Relaxed structures: CuTi on amorphous ZrO2

The learned potential PET-MAD made the oxide and the electrode by melting and quenching. DFT then relaxed the atoms toward forces of 0.1 eV/Å.

A periodic stack of oxide and electrode (Cu41O84Ti41Zr42), relaxed in r2SCAN:
208
Lattice="10.5 0 0 0 10.5 0 0 0 25.4127" pbc="T T T"
Zr 3.308 2.235 -0.002
O 6.618 5.152 0.053
O 3.161 7.103 0.131
Zr 1.06 5.945 0.207
Zr 10.024 2.281 0.849
Zr 9.28 9.238 0.908
Zr 6.735 1.151 0.977
O 0.438 4.165 0.985
O 0.233 7.637 1.022
O 7.844 7.572 0.974
O 3.367 0.306 1.055
O 5.123 2.669 1.161
O 0.203 0.256 1.469
O 7.959 2.859 1.475
O 5.09 8.41 1.604
O 4.841 5.532 1.848
O 7.551 9.968 1.802
O 2.516 2.523 1.968
Zr 6.777 4.516 1.974
O 2.027 5.921 2.11
O 2.496 8.682 2.171
Zr 1.958 0.125 2.562
Zr 3.798 7.107 2.719
Zr 6.87 8.185 2.665
O 10.373 2.513 2.942
O 5.901 1.019 2.997
Zr 1.296 4.096 2.952
O 7.475 6.127 3.047
Zr 0.744 7.53 3.039
O 9.26 8.388 3.039
Zr 4.33 2.487 3.194
O 10.333 5.636 3.306
O 5.939 3.801 3.666
O 3.144 4.031 3.981
O 0.934 9.484 4.024
O 8.618 0.77 4.131
O 3.09 0.972 4.065
O 5.305 7.504 4.062
O 2.434 7.103 4.326
Zr 8.833 6.092 4.546
O 7.37 9.015 4.67
Zr 6.676 0.67 4.835
O 8.438 4.164 4.839
Zr 9.643 2.444 4.893
Zr 9.556 9.573 4.9
O 0.762 3.767 4.985
O 10.312 7.44 5.204
O 5.094 2.158 5.331
Zr 6.379 3.954 5.742
O 5.179 9.995 5.657
O 0.014 0.826 5.873
Zr 2.542 4.197 5.948
O 7.617 2.174 6.023
O 7.122 6.144 5.981
Zr 5.957 8.063 6.02
Zr 3.641 0.813 6.134
Zr 1.798 7.854 6.122
O 4.549 4.805 6.288
O 3.981 7.728 6.739
O 2.36 9.779 6.655
O 2.421 2.366 6.775
O 1.963 5.887 6.883
Cu 9.872 7.917 7.33
Ti 0.521 10.392 7.449
Ti 4.201 6.033 7.753
Ti 7.864 5.983 7.819
Ti 7.913 1.904 7.908
Cu 8.4 9.751 7.873
Cu 6.039 0.065 7.95
Ti 3.654 8.981 8.329
Ti 1.826 2.687 8.596
Cu 9.801 3.577 8.695
Cu 6.756 4.012 8.677
Ti 1.274 5.507 8.673
Cu 3.943 1.046 8.836
Cu 6.458 8.341 8.769
Cu 1.276 8.177 9.042
Cu 9.884 1.097 9.392
Ti 8.929 7.655 9.616
Cu 1.727 0.471 9.71
Cu 5.946 1.907 9.681
Ti 4 4.144 9.855
Ti 6.057 6.286 9.969
Cu 3.125 6.842 10.059
Cu 5.241 10.015 10.233
Ti 7.763 10.231 10.332
Cu 8.237 2.526 10.486
Ti 8.809 5.134 10.5
Cu 2.881 9.257 10.753
Cu 0.537 6.733 10.862
Ti 0.049 9.499 10.9
Ti 0.597 2.824 11.043
Cu 6.337 3.906 11.082
Ti 3.447 1.784 11.207
Cu 2.271 5.011 11.534
Cu 6.617 8.187 11.491
Cu 9.374 0.959 11.993
Ti 6.071 1.459 12.268
Cu 6.94 5.847 12.421
Ti 4.38 6.606 12.397
Ti 9.055 7.516 12.436
Cu 1.699 0.382 12.466
Ti 1.891 7.965 12.65
Ti 4.633 9.587 12.573
Ti 4.389 3.862 12.712
Ti 9.236 3.607 12.797
Cu 0.34 5.526 12.95
Cu 7.766 9.805 13.049
Cu 1.852 3.139 13.254
Cu 6.871 3.676 13.464
Cu 10.347 9.61 13.541
Ti 3.727 1.338 13.939
Cu 7.933 1.563 13.92
Ti 0.035 1.585 14.209
Ti 2.539 5.513 14.333
Ti 8.664 5.855 14.437
Ti 6.574 7.716 14.358
Cu 0.544 7.498 14.646
Ti 3.948 8.044 14.564
Ti 5.577 5.285 14.924
Cu 0.22 4.022 15.037
Ti 5.948 10.265 15.018
Ti 2.086 9.796 15.135
Cu 5.81 2.383 15.265
Cu 3.556 3.509 15.337
Ti 8.764 8.703 15.461
Ti 8.171 3.508 15.633
Cu 1.84 2.046 15.862
Cu 8.206 0.758 16.071
Cu 10.448 10.451 16.083
Cu 10.37 6.046 16.397
Cu 2.372 6.909 16.401
Cu 4.074 0.917 16.489
Cu 10.117 2.303 16.782
Ti 7.725 6.298 16.797
Cu 1.82 4.514 16.876
Ti 4.885 6.963 16.891
Ti 4.964 4.079 17.282
Cu 3.392 9.021 17.332
Ti 0.713 8.336 17.451
Ti 6.665 8.987 17.533
Ti 6.613 1.362 17.723
Ti 1.586 0.552 17.917
Ti 9.193 0.141 18.401
O 4.57 5.702 18.413
O 6.257 3.182 18.488
O 8.089 5.464 18.707
O 5.377 0.518 19.129
O 2.832 1.544 19.156
O 1.637 4.834 19.202
Zr 10.203 5.674 19.169
O 0.76 7.507 19.224
O 0.329 1.036 19.384
O 7.919 1.466 19.409
O 9.932 3.574 19.423
Zr 6.322 6.463 19.45
Zr 2.899 6.624 19.523
O 6.743 8.465 19.452
Zr 4.563 2.478 19.721
Zr 7.935 3.476 19.835
Zr 3.624 10.038 19.922
Zr 1.313 2.905 20.08
Zr 0.662 9.545 20.263
O 9.009 9.692 20.317
Zr 6.95 10.352 20.344
O 4.745 7.001 20.633
O 6.421 4.667 20.698
O 2.565 8.421 20.717
O 3.265 3.468 20.891
O 9.684 5.712 21.103
O 2.018 0.285 21.447
O 5.886 2.116 21.353
O 2.543 5.999 21.469
O 5.176 9.781 21.585
O 8.432 3.115 21.854
O 0.954 3.476 22.045
O 0.188 8.292 21.97
O 7.44 0.12 22.429
Zr 5.332 7.701 22.413
O 7.375 7.727 22.422
Zr 8.9 9.082 22.455
Zr 6.209 3.925 22.619
Zr 1.938 7.634 22.645
Zr 2.791 4.368 22.707
O 10.032 0.367 22.823
Zr 9.73 4.729 22.875
O 4.762 5.42 23.023
Zr 5.322 0.897 23.078
O 7.688 5.171 23.148
O 3.719 8.405 23.3
Zr 1.501 0.369 23.427
Zr 8.591 1.701 23.381
O 4.27 2.818 23.403
O 1.37 5.817 23.553
O 3.506 0.521 23.982
O 6.701 2.276 23.953
O 1.561 9.106 24.241
O 9.618 3.132 24.299
O 8.928 8.648 24.392
Zr 7.752 6.793 24.543
O 5.692 7.407 24.475
O 9.645 5.936 24.57
O 1.368 1.836 24.883
O 3.001 4.377 24.964
O 5.716 10.49 24.971
Zr 4.614 5.73 25.226
O 8.667 0.837 25.351
Zr 3.9 9.125 25.395

A periodic stack of oxide and electrode (Cu41O84Ti41Zr42), relaxed in r2SCAN:
208
Lattice="10.5 0 0 0 10.5 0 0 0 25.7437" pbc="T T T"
Zr 4.23 0.109 0.011
Zr 2.345 3.657 0.27
Zr 6.987 5.553 0.347
O 5.964 9.548 0.427
Zr 7.226 0.817 0.564
O 3.015 1.628 0.763
Zr 9.393 3.158 0.985
O 3.053 6.432 1.045
O 0.56 4.611 1.09
Zr 9.184 8.68 1.335
Zr 1.98 8.359 1.368
O 0.151 7.093 1.493
O 5.405 1.165 1.743
O 8.485 4.907 1.756
O 0.265 2.095 1.854
O 5.817 5.039 1.913
O 0.459 9.633 1.895
O 7.727 2.443 2.056
O 3.279 3.682 2.226
O 3.3 9.933 2.179
O 8.483 10.484 2.224
O 8.062 7.552 2.573
Zr 3.739 1.736 2.667
Zr 10.235 5.594 2.895
Zr 3.799 5.655 2.9
Zr 0.172 0.711 3.255
Zr 6.928 4.097 3.348
O 2.554 7.614 3.272
O 5.113 7.196 3.609
O 1.577 5.175 3.693
Zr 4.159 9.036 3.821
O 6.111 9.604 3.822
Zr 7.467 0.709 3.881
O 1.805 1.759 4.099
O 4.959 4.453 4.146
O 6.223 2.334 4.208
O 9.137 4.42 4.203
Zr 7.152 7.876 4.303
O 10.191 6.985 4.432
O 9.272 1.505 4.509
O 4.085 0.569 4.619
O 8.441 9.478 4.665
O 0.831 9.752 4.69
O 7.12 5.714 4.819
Zr 1.678 7.049 5.14
Zr 1.864 3.8 5.379
O 3.254 5.77 5.402
O 3.125 8.771 5.608
Zr 2.248 0.347 5.803
Zr 5.267 5.597 5.866
Zr 9.073 5.633 5.918
O 7.235 1.009 6.137
Zr 5.301 1.737 6.143
O 5.7 7.709 6.137
Zr 9.806 9.1 6.12
O 3.203 2.405 6.223
O 0.636 5.343 6.223
O 8.317 7.533 6.22
O 0.445 2.873 6.383
O 5.76 3.703 6.604
Zr 9.078 1.971 6.673
O 0.068 0.449 6.758
O 0.783 7.873 6.77
O 8.768 4.007 7.264
Ti 4.119 8.246 7.322
Ti 7.007 7.912 7.666
Ti 0.318 4.221 7.919
Cu 7.377 0.073 8.133
Ti 2.893 2.597 8.143
Cu 3.089 0.091 8.362
Ti 5.435 3.875 8.47
Cu 2.975 5.257 8.512
Ti 0.475 0.231 8.623
Cu 5.368 6.335 8.65
Ti 1.119 7.997 8.655
Cu 5.278 1.425 8.943
Ti 7.938 4.86 8.97
Ti 5.157 9.336 9.313
Ti 9.057 8.878 9.463
Cu 8.868 1.561 9.599
Cu 1.338 4.057 10.114
Ti 9.893 6.055 10.132
Ti 3.599 7.216 10.149
Cu 1.823 1.588 10.326
Cu 3.698 3.494 10.393
Cu 2.54 9.52 10.393
Ti 6.691 7.38 10.692
Cu 5.561 5.097 10.751
Ti 7.062 10.411 10.813
Ti 6.727 2.774 10.899
Cu 9.498 3.525 10.918
Ti 4.203 1.169 11.245
Ti 10.272 0.03 11.337
Ti 0.891 7.723 11.459
Cu 2.642 5.409 11.6
Cu 8.806 8.065 11.902
Ti 4.84 9.099 11.957
Cu 0.327 5.094 12.32
Cu 8.534 1.714 12.357
Ti 7.696 5.234 12.42
Cu 2.107 0.048 12.474
Ti 1.807 2.912 12.524
Cu 4.648 6.525 12.563
Ti 4.646 3.78 12.766
Cu 2.759 8.101 13.118
Ti 6.088 1.064 13.204
Cu 0.267 9.056 13.5
Ti 8.439 9.904 13.503
Cu 0.091 1.072 13.715
Cu 3.586 1.445 13.839
Ti 6.654 7.587 13.767
Ti 9.483 3.546 13.865
Ti 9.693 6.673 13.898
Cu 6.822 3.394 14.027
Ti 2.415 5.486 14.038
Cu 4.463 9.738 14.323
Cu 5.344 5.53 14.728
Cu 1.564 2.686 14.93
Cu 8.075 1.485 14.96
Cu 1.338 7.54 15.023
Ti 2.074 10.069 14.987
Ti 3.859 3.479 15.317
Cu 6.58 9.721 15.323
Cu 3.842 7.526 15.409
Ti 7.925 5.397 15.464
Cu 8.354 8.12 15.583
Cu 5.497 1.384 15.66
Ti 0.166 4.599 15.963
Cu 10.396 9.364 16.136
Ti 10.465 1.551 16.28
Cu 6.125 3.652 16.321
Cu 3.151 1.361 16.411
Cu 6.087 7.446 16.515
Cu 10.199 6.931 16.705
Cu 2.078 5.958 16.758
Ti 4.424 9.611 17.023
Ti 8.188 10.479 17.038
Ti 8.364 2.964 17.21
Ti 4.443 5.427 17.236
Ti 1.948 8.362 17.399
Ti 2.071 3.474 17.685
Cu 1.491 0.252 17.772
Cu 7.017 5.334 17.774
Cu 6.169 1.633 17.912
Ti 8.163 7.508 18.017
O 8.316 9.416 18.7
O 3.623 4.497 18.834
O 4.651 10.121 18.814
Ti 10.368 1.949 19.017
O 8.79 3.121 19.192
O 0.98 3.448 19.269
Zr 9.896 5.025 19.261
O 1.638 8.201 19.442
Zr 10.294 9.19 19.437
O 5.795 2.662 19.554
Zr 2.655 6.283 19.632
O 9.345 7.138 19.595
Zr 6.445 9.764 19.667
Zr 3.072 9.72 20.138
O 9.929 0.559 20.249
O 3.932 7.619 20.418
Zr 4.141 3.322 20.547
O 0.922 5.764 20.603
O 6.927 7.952 20.597
O 3.129 1.473 20.829
Zr 7.243 3.213 20.84
O 7.168 0.698 20.883
O 8.564 4.99 20.982
O 4.965 9.71 21.287
O 5.756 4.578 21.358
Zr 8.67 6.9 21.639
O 9.763 8.823 21.668
Zr 5.335 7.592 21.933
O 1.927 9.894 21.888
Zr 8.89 0.29 22.019
O 0.696 3.358 22.207
O 8.509 2.343 22.308
O 5.66 2.387 22.277
Zr 1.786 5.072 22.386
O 3.252 3.521 22.525
Zr 2.109 1.492 22.648
Zr 5.603 0.453 22.803
O 7.204 7.111 22.99
O 2.409 7.285 22.963
O 0.07 0.762 23.13
O 4.59 6.009 23.125
O 10.248 6.637 23.091
Zr 0.906 8.499 23.097
O 7.389 9.98 23.178
Zr 5.174 4.069 23.478
O 5.119 8.721 23.619
O 3.596 0.69 23.739
Zr 9.931 2.767 23.696
O 1.344 2.584 24.605
O 1.782 5.435 24.585
O 6.756 4.258 24.66
Zr 6.941 8.438 24.672
O 5.837 1.157 24.795
O 9.482 4.385 24.845
Zr 3.661 6.794 24.794
O 4.003 4.357 25.137
O 0.651 8.22 25.099
O 8.757 1.879 25.316
Zr 10.467 6.148 25.258
O 5.653 6.915 25.497
O 3.2 8.774 25.523
O 8.386 9.677 25.539
O 8.421 7.066 25.596

A periodic stack of oxide and electrode (Cu41O84Ti41Zr42), relaxed in r2SCAN:
208
Lattice="10.5 0 0 0 10.5 0 0 0 25.0608" pbc="T T T"
O 2.601 2.329 0.031
O 7.239 7.67 0.043
O 9.082 3.451 0.244
Zr 3.832 4.125 0.158
O 5.479 5.413 0.173
Zr 7.183 2.393 0.368
O 5.135 2.456 0.518
O 1.352 8.325 0.524
O 9.324 9.202 0.743
O 2.6 5.63 0.847
O 0.57 0.868 0.887
O 5.758 0.001 1.082
O 8.117 0.811 1.302
O 3.138 0.042 1.433
O 7.972 5.646 1.455
Zr 5.623 7.023 1.465
O 0.013 5.964 1.623
O 0.85 3.463 1.688
Zr 8.93 7.427 1.831
O 4.192 8.314 1.883
Zr 2.225 1.816 2.194
Zr 9.273 4.098 2.215
O 7.195 3.326 2.284
O 3.525 3.683 2.306
Zr 2.042 8.861 2.328
Zr 9.676 0.239 2.421
O 7.019 8.128 2.551
Zr 1.845 5.13 2.795
O 10.396 8.697 2.935
Zr 4.936 10.107 2.909
O 5.517 6.006 3.134
O 9.609 2.187 3.215
Zr 5.394 2.911 3.249
O 1.296 0.242 3.264
O 2.073 7.078 3.251
O 3.89 1.317 3.408
O 6.291 1.144 3.798
O 10.45 4.57 3.966
O 8.735 6.904 3.952
O 3.173 9.204 4.192
O 8.696 10.266 4.187
O 1.906 2.569 4.291
Zr 6.471 7.159 4.479
O 5.75 9.237 4.517
O 2.716 5.232 4.734
Zr 9.617 8.529 4.932
Zr 0 2.58 5.046
O 5.172 3.62 5.035
Zr 2.345 0.289 5.177
Zr 2.736 7.272 5.338
Zr 7.024 0.054 5.4
O 7.223 5.467 5.503
Zr 9.277 5.503 5.511
O 0.488 6.921 5.555
O 4.781 7.13 5.734
O 0.405 0.708 5.77
O 7.683 8.447 5.781
Zr 3.137 3.604 5.863
O 8.929 3.497 6.083
O 3.562 1.474 6.22
O 1.706 9.084 6.457
O 6.537 1.75 6.699
O 1.055 3.448 6.746
Zr 6.593 3.897 6.737
O 8.594 0.002 6.917
Ti 0.01 10.151 7.432
Ti 0.223 7.307 7.457
Ti 5.087 7.728 7.547
O 4.467 3.531 7.639
Ti 8.167 8.575 7.667
Ti 4.66 1.505 7.821
Ti 9.866 3.386 8.021
Ti 7.779 1.22 8.229
Cu 8.677 5.927 8.203
Ti 2.773 8.869 8.184
Cu 3.117 6.229 8.269
Ti 2.199 3.833 8.43
Cu 5.953 9.873 8.713
Cu 2.054 0.996 8.794
Cu 6.373 6.016 8.807
Cu 7.506 3.773 9.244
Cu 10.028 0.704 9.509
Ti 4.878 4.287 9.472
Cu 10.464 5.235 9.609
Cu 1.5 7.174 9.668
Ti 9.65 8.093 9.858
Cu 6.914 7.956 9.96
Cu 6.065 1.757 10.177
Ti 4.045 10.402 10.206
Cu 3.47 2.36 10.273
Ti 0.816 2.585 10.435
Ti 4.198 7.578 10.435
Ti 1.377 9.732 10.458
Cu 8.111 5.702 10.65
Cu 8.591 2.177 10.699
Ti 7.967 10.186 10.689
Ti 2.094 5.022 10.858
Cu 5.856 5.823 11.488
Cu 5.842 9.373 11.7
Cu 9.758 4.006 11.835
Cu 10.053 6.402 11.839
Ti 6.978 3.572 12.009
Cu 2.412 0.998 12.059
Ti 1.706 7.619 12.069
Cu 9.85 8.885 12.197
Ti 10.211 0.852 12.376
Cu 5.08 1.22 12.427
Ti 4.194 3.587 12.354
Cu 3.695 6.032 12.53
Ti 7.687 7.669 12.453
Cu 7.479 1.085 12.828
Cu 1.504 3.03 12.842
Ti 3.691 9.628 13.013
Cu 8.399 5.425 13.446
Cu 5.245 7.644 13.385
Ti 0.965 5.244 13.572
Cu 1.18 9.455 13.565
Ti 9.026 2.931 14.09
Cu 6.18 9.837 14.129
Ti 5.893 5.305 14.222
Cu 3.434 1.888 14.271
Cu 1.217 1.145 14.394
Ti 8.78 9.76 14.424
Ti 2.756 7.225 14.506
Ti 10.281 7.378 14.536
Ti 5.917 2.799 14.582
Cu 3.288 4.478 14.612
Ti 7.211 7.521 15.15
Cu 1.134 3.302 15.31
Cu 2.739 10.008 15.332
Cu 7.416 1.002 15.516
Cu 4.675 8.545 15.831
Cu 9.99 1.531 15.9
Cu 0.348 9.807 15.855
Ti 4.848 0.643 16.042
Ti 8.647 5.245 16.062
Cu 4.219 6.157 16.184
Ti 1.261 5.645 16.354
Ti 3.405 3.032 16.681
Ti 9.153 7.98 16.902
Ti 1.924 8.26 16.916
Cu 6.799 9.487 16.892
Ti 5.915 4.366 17.029
Ti 8.141 2.679 17.083
Cu 8.939 0.11 17.364
Cu 0.014 3.463 17.359
Ti 1.687 0.994 17.515
Ti 6.17 6.969 17.704
O 3.746 1.176 17.782
O 1.805 6.623 18.064
O 4.357 3.732 18.231
O 2.187 9.512 18.426
Zr 4.3 9.39 18.526
O 6.941 3.114 18.552
O 9.906 8.364 18.669
Zr 5.43 1.786 18.846
Zr 3.585 5.61 18.798
Zr 7.835 4.87 19.222
O 4.672 7.452 19.175
Zr 0.228 6.537 19.506
O 7.202 6.947 19.493
O 1.456 1.312 19.611
Zr 7.906 8.973 19.575
O 5.926 10.24 19.634
Zr 0.592 9.816 19.774
Zr 0.42 3.232 19.996
O 9.645 4.952 20.144
O 1.674 4.993 20.157
O 4.32 2.29 20.519
O 1.522 7.943 20.487
O 9.154 10.303 20.534
O 3.605 9.999 20.8
O 6.493 4.528 20.881
O 4.075 5.507 20.868
O 9.404 7.515 20.874
O 9.44 2.513 21.083
Zr 5.782 6.676 21.066
Zr 2.673 1.23 21.491
O 6.75 1.418 21.495
O 7.046 8.723 21.5
O 1.161 10.249 21.724
O 1.683 2.95 21.768
Zr 5.45 10.025 21.784
Zr 5.672 3.092 22.021
O 4.531 8.038 21.979
Zr 8.71 1.037 22.113
Zr 2.54 4.834 22.073
Zr 2.474 8.487 22.146
O 7.163 6.398 22.67
Zr 8.822 7.727 22.654
O 4.359 1.275 22.805
O 4.077 3.992 23.145
O 2.446 6.592 23.091
O 0.467 8.095 23.238
O 8.909 9.647 23.332
O 10.354 1.325 23.514
O 6.901 3.672 23.687
O 5.576 9.72 23.822
O 2.555 10.013 23.756
O 7.473 1.087 23.929
O 1.208 4.491 23.868
O 9.424 6.278 24.12
Zr 0.412 9.897 24.271
Zr 7.51 5.475 24.427
Zr 0.984 6.481 24.649
Zr 0.542 2.773 24.717
Zr 4.192 0.491 24.751
Zr 7.395 9.818 25.009

A periodic stack of oxide and electrode (Cu41O84Ti41Zr42), relaxed in r2SCAN:
208
Lattice="10.5 0 0 0 10.5 0 0 0 25.1221" pbc="T T T"
O 8.638 3.382 0.138
O 8.048 0.375 0.235
Zr 7.864 5.482 0.157
O 2.697 5.844 0.244
Zr 7.199 9.027 0.189
Zr 6.869 2.142 0.409
O 6.139 4.209 0.389
Zr 4.663 5.745 0.7
O 10.495 1.68 0.969
O 0.567 4.213 1.02
O 8.555 7.516 1.079
O 4.152 8.072 1.139
O 2.683 0.16 1.319
O 10.423 9.498 1.304
O 0.612 6.989 1.593
O 5.473 1.738 1.862
O 3.704 4.331 2.016
O 6.292 9.346 2.004
O 8.341 4.936 2.149
Zr 1.836 5.5 2.233
O 7.897 2.056 2.284
Zr 9.591 3.21 2.251
O 5.778 6.357 2.347
Zr 1.091 0.473 2.42
Zr 9.621 8.142 2.8
Zr 4.776 8.066 3.075
Zr 4.269 2.72 3.205
O 3.058 6.826 3.228
Zr 6.884 0.415 3.253
O 2.478 1.759 3.504
O 8.678 9.795 3.481
O 10.414 1.783 3.616
O 0.496 4.367 3.575
Zr 7.014 5.389 3.657
O 0.7 9.608 3.927
O 0.357 7.018 4.094
O 8.228 7.024 4.085
O 5.735 3.881 4.266
O 5.287 1.271 4.449
O 3.526 9.154 4.412
O 6.123 9.236 4.525
O 3.178 3.872 4.795
O 7.974 1.243 4.888
Zr 1.336 2.918 4.86
O 8.258 4.252 4.934
Zr 1.859 8.074 5.029
O 5.742 6.44 5.091
Zr 9.734 0.181 5.217
Zr 9.795 5.736 5.239
Zr 6.956 2.705 5.734
Zr 4.611 10.242 5.824
Zr 4.327 5.113 5.898
O 2.771 6.437 5.935
Zr 7.042 7.937 5.961
O 0.171 1.831 6.15
O 0.599 4.475 6.23
O 8.443 9.448 6.381
O 8.641 6.736 6.582
O 6.138 0.87 6.835
O 5.31 8.584 6.844
O 5.342 3.536 6.906
Ti 1.557 5.915 7.346
Cu 1.439 9.513 7.292
Ti 9.923 8.046 7.464
Ti 10.459 3.228 7.66
Cu 2.218 1.698 7.981
Ti 7.54 10.486 7.997
Cu 10.211 0.697 8.069
Ti 4.938 1.824 8.111
Cu 8.064 2.625 8.201
Cu 8.608 5.622 8.291
Cu 3.458 10.173 8.489
Ti 6.098 4.128 8.642
Ti 5.167 8.235 8.707
Cu 4.014 5.887 8.909
Cu 7.779 8.066 9.049
Ti 2.582 3.876 9.106
Cu 0.415 5.16 9.393
Ti 1.928 7.832 9.363
Cu 6.482 6.247 9.536
Ti 1.446 0.059 9.816
Cu 5.379 0.081 9.813
Cu 9.794 9.222 9.794
Cu 8.809 4.013 10.003
Ti 8.92 1.295 10.107
Ti 0.566 2.558 10.423
Ti 3.546 1.752 10.643
Ti 9.573 6.815 10.603
Ti 6.541 2.173 10.776
Ti 7.315 9.71 10.897
Cu 4.675 6.957 11.01
Ti 4.566 4.22 11.097
Ti 3.693 9.262 11.14
Ti 2.138 5.9 11.286
Cu 6.984 4.71 11.372
Cu 7.082 7.238 11.618
Cu 9.989 0.194 11.901
Cu 10.43 4.594 11.857
Ti 1.18 8.716 11.879
Cu 8.643 2.96 12.24
Cu 2.111 3.372 12.173
Cu 5.352 0.568 12.346
Cu 1.898 0.697 12.319
Cu 0.159 6.813 12.927
Ti 8.762 8.552 12.921
Cu 5.635 6.023 13.119
Cu 3.39 7.358 13.069
Ti 7.778 0.754 13.339
Ti 8.42 5.507 13.26
Cu 3.501 4.839 13.386
Ti 6.04 8.867 13.506
Ti 3.798 1.993 13.645
Ti 0.213 2.112 13.597
Ti 6.3 3.361 13.665
Cu 3.557 9.815 13.653
Cu 10.348 9.95 14.178
Ti 0.728 4.914 14.252
Cu 8.736 3.185 14.691
Ti 1.741 8.238 14.82
Cu 1.833 0.588 14.896
Cu 5.542 0.516 14.965
Cu 2.468 3.373 15.124
Cu 9.683 7.475 15.099
Ti 6.993 6.825 15.226
Cu 4.499 7.503 15.244
Cu 4.889 5.058 15.259
Cu 2.689 5.906 15.485
Cu 9.552 1.139 15.732
Ti 8.08 9.477 15.658
Cu 4.904 2.78 15.909
Cu 9.168 5.174 15.927
Cu 6.98 4.312 16.078
Cu 3.573 9.683 16.098
Ti 7.224 1.772 16.37
Ti 0.45 3.082 16.641
Ti 0.302 9.761 16.724
Ti 2.985 1.429 16.947
Ti 0.625 6.393 16.866
Ti 5.925 8.958 17.026
Ti 3.185 4.263 17.367
Ti 3.123 7.566 17.424
Ti 8.223 7.215 17.539
Ti 5.528 6.041 17.552
O 7.358 1.955 18.303
O 9.938 6.75 18.417
O 0.099 3.051 18.522
O 0.178 9.868 18.633
Zr 8.135 10.488 18.678
O 2.999 0.93 18.792
O 1.867 6.857 18.815
O 4.99 4.401 18.906
O 7.187 6.062 18.858
O 4.597 7.598 18.913
O 6.145 9.744 18.859
Zr 7.138 3.937 18.968
Zr 0.808 1.283 19.211
O 2.401 4.367 19.28
Zr 0.331 4.934 19.267
Zr 3.757 2.725 19.736
Zr 4.151 9.861 19.652
Zr 0.397 8.114 19.764
Zr 3.726 5.888 19.944
Zr 6.565 7.77 19.904
O 8.553 8.745 19.886
O 9.406 1.183 20.084
O 8.822 4.292 20.211
O 2.327 9.167 20.322
O 4.558 1.061 20.845
O 1.904 2.109 20.786
O 6.573 3.175 20.897
O 10.465 6.288 20.917
O 5.502 6.207 21.093
O 7.25 0.295 21.291
O 5.175 8.922 21.314
O 3.809 4.043 21.523
O 2.777 6.786 21.499
Zr 8.377 2.101 21.602
O 0.146 8.932 21.654
O 7.77 7.3 21.802
Zr 8.954 5.488 22.005
Zr 8.598 9.339 22.008
Zr 2.175 8.674 22.365
Zr 5.542 0.352 22.613
O 9.531 3.522 22.611
Zr 5.641 3.809 22.617
Zr 2.614 2.065 22.661
Zr 5.71 7.281 22.816
O 9.267 0.658 22.856
O 3.254 10.475 22.948
O 7.209 5.071 23.131
Zr 2.688 5.666 23.237
O 6.875 2.081 23.284
O 6.766 9.148 23.253
O 4.449 2.302 23.427
O 1.764 3.912 23.365
O 1.215 7.004 23.379
O 3.834 7.965 23.575
O 4.675 5.461 23.656
O 1.024 1.555 23.806
O 9.534 5.834 24.119
O 9.148 8.835 24.059
O 1.342 9.301 24.296
Zr 0.085 3.311 24.408
Zr 10.154 0.165 24.641
O 5.343 10.456 24.725
O 6.397 7.001 24.833
Zr 0.074 7.607 24.902
Zr 3.547 9.586 25.049
